Relaxed surfaces of YNaTe4Zn2 (P-3m1)

Miller indices refer to the conventional cell with roughly a = 4.3 Å, c = 14.5 Å. A slab's termination, or an adsorbate's site, needn't be the most stable one. Unless it was free, the lattice is the bulk crystal's, which may come from another functional.

A (01-12) slab (4 Na, 16 Te, 4 Y and 8 Zn atoms), relaxed in r2SCAN+rVV10:
32
Lattice="4.3247 0 0 0 16.5792 0 0 0 27.0331" pbc="T T F"
Te 2.162 14.365 7.844
Te 0 5.799 8.342
Zn 2.162 4.375 8.515
Na 2.162 8.591 8.589
Te 2.162 1.837 8.686
Y 0 16.18 8.686
Te 0 10.753 8.775
Zn 2.162 12.157 9.334
Zn 0 6.163 11.005
Te 2.162 7.536 11.612
Te 0 16.103 11.641
Y 2.162 1.653 11.828
Na 0 10.054 11.798
Te 2.162 12.437 12.062
Te 0 3.776 12.152
Zn 0 13.716 12.808
Zn 2.162 7.939 14.225
Te 2.162 1.3 14.881
Te 0 9.219 14.971
Y 0 3.423 15.205
Na 2.162 11.601 15.235
Te 2.162 5.553 15.392
Te 0 14.12 15.421
Zn 2.162 15.493 16.028
Zn 0 9.499 17.699
Te 0 3.24 18.347
Y 2.162 5.476 18.347
Te 2.162 10.903 18.258
Na 0 13.065 18.445
Zn 0 0.702 18.519
Te 2.162 15.857 18.691
Te 0 7.29 19.189

A (01-14) slab (4 Na, 16 Te, 4 Y and 8 Zn atoms), relaxed in r2SCAN+rVV10:
32
Lattice="4.3247 0 0 0 21.0523 0 0 0 24.4106" pbc="T T F"
Te 2.162 7.67 7.528
Te 2.162 17.533 7.824
Te 2.162 13.372 8.16
Na 0 5.441 8.33
Zn 0 8.804 8.379
Y 0 15.477 8.456
Te 2.162 2.939 8.799
Zn 0 1.627 9.4
Zn 2.162 11.952 10.28
Te 0 10.351 10.413
Te 0 20.477 10.62
Y 2.162 18.309 10.685
Na 2.162 7.954 10.84
Zn 2.162 4.054 11.26
Te 0 16.246 11.347
Te 0 5.552 11.554
Te 2.162 12.835 12.857
Te 2.162 2.141 13.063
Zn 0 14.333 13.15
Na 0 10.433 13.57
Y 0 0.078 13.725
Te 2.162 18.962 13.79
Te 2.162 8.036 13.997
Zn 0 6.435 14.131
Zn 2.162 16.76 15.011
Te 0 15.448 15.612
Y 2.162 2.91 15.954
Zn 2.162 9.583 16.032
Na 2.162 12.946 16.08
Te 0 5.015 16.25
Te 0 0.854 16.586
Te 0 10.717 16.882

A (01-13) slab (8 Na, 32 Te, 8 Y and 16 Zn atoms), relaxed in r2SCAN+rVV10:
64
Lattice="4.3247 0 0 0 37.1488 0 0 0 27.3483" pbc="T T F"
Te 2.162 1.903 7.508
Te 2.162 34.855 7.508
Y 0 36.876 7.88
Te 2.162 13.057 8.794
Te 0 31.423 9.073
Na 0 10.702 9.189
Te 2.162 8.207 9.337
Na 2.162 29.33 9.277
Zn 2.162 32.938 9.268
Te 0 26.446 9.564
Zn 0 6.796 9.732
Zn 0 14.022 9.819
Zn 2.162 25.119 9.986
Te 2.162 18.524 10.326
Y 2.162 2.19 10.417
Te 0 4.431 10.546
Te 2.162 22.621 10.606
Te 0 0.161 10.865
Y 0 20.49 10.988
Zn 2.162 8.927 11.918
Te 2.162 33.741 11.937
Na 2.162 12.804 12.113
Te 0 15.225 12.077
Zn 0 27.312 12.133
Na 0 31.345 12.164
Zn 2.162 16.812 12.257
Te 0 10.374 12.439
Te 2.162 28.754 12.435
Zn 0 35.139 12.403
Te 2.162 6.794 13.443
Y 0 4.56 13.59
Te 2.162 2.494 13.652
Te 0 25.143 13.696
Y 2.162 23.077 13.759
Te 0 20.843 13.905
Te 2.162 17.263 14.909
Zn 2.162 29.647 14.946
Te 0 36.032 14.913
Zn 0 10.825 15.091
Zn 2.162 0.324 15.215
Na 0 14.833 15.235
Na 2.162 33.441 15.184
Te 2.162 12.412 15.272
Zn 0 18.71 15.43
Te 0 31.044 15.411
Y 2.162 7.147 16.36
Te 2.162 27.476 16.483
Te 0 5.016 16.742
Te 2.162 23.206 16.803
Y 0 25.447 16.931
Te 0 9.113 17.023
Zn 0 2.518 17.363
Zn 2.162 13.614 17.529
Zn 2.162 20.841 17.616
Te 2.162 1.191 17.785
Te 0 19.43 18.011
Zn 0 31.848 18.08
Na 0 35.456 18.072
Na 2.162 16.935 18.16
Te 2.162 33.362 18.275
Te 0 14.58 18.555
Y 2.162 27.91 19.468
Te 0 25.734 19.841
Te 0 29.931 19.84

A (0001) slab (2 Na, 8 Te, 2 Y and 4 Zn atoms), relaxed in r2SCAN+rVV10:
16
Lattice="4.3247 0 0 0 7.4907 0 0 0 30.0905" pbc="T T F"
Na 0 7.453 8.146
Te 0 2.5 9.692
Te 2.162 6.224 9.785
Zn 2.162 1.297 10.685
Zn 0 4.928 10.689
Te 2.162 1.254 13.304
Te 0 4.988 13.302
Y 0 0.011 15.034
Y 2.162 3.735 15.057
Te 0 2.491 16.786
Te 2.162 6.248 16.788
Zn 0 2.448 19.406
Zn 2.162 6.308 19.402
Te 0 5.012 20.305
Te 2.162 1.246 20.399
Na 2.162 3.783 21.944
